Relaxed surfaces of CuS2 (C2/m)

Miller indices refer to the conventional cell with roughly a = 18.0 Å, b = 3.5 Å, c = 4.7 Å, beta = 97.4°. A slab's termination, or an adsorbate's site, needn't be the most stable one. Unless it was free, the lattice is the bulk crystal's, which may come from another functional.

A (100) slab (6 Cu and 12 S atoms), relaxed in r2SCAN+rVV10:
18
Lattice="3.5422 0 0 0 4.7043 0 0 0 30.0168" pbc="T T F"
S 0 1.388 7.001
Cu 1.771 0.009 7.795
S 0 3.12 8.093
S 1.771 0.843 10.006
Cu 0 2.361 10.552
S 1.771 3.877 11.168
S 0 1.531 12.943
Cu 1.771 0.029 13.437
S 0 3.191 14.089
S 1.771 0.279 15.928
Cu 0 3.441 16.58
S 1.771 1.939 17.074
S 0 4.297 18.848
Cu 1.771 1.109 19.464
S 0 2.627 20.01
S 1.771 0.35 21.924
Cu 0 3.461 22.222
S 1.771 2.082 23.016
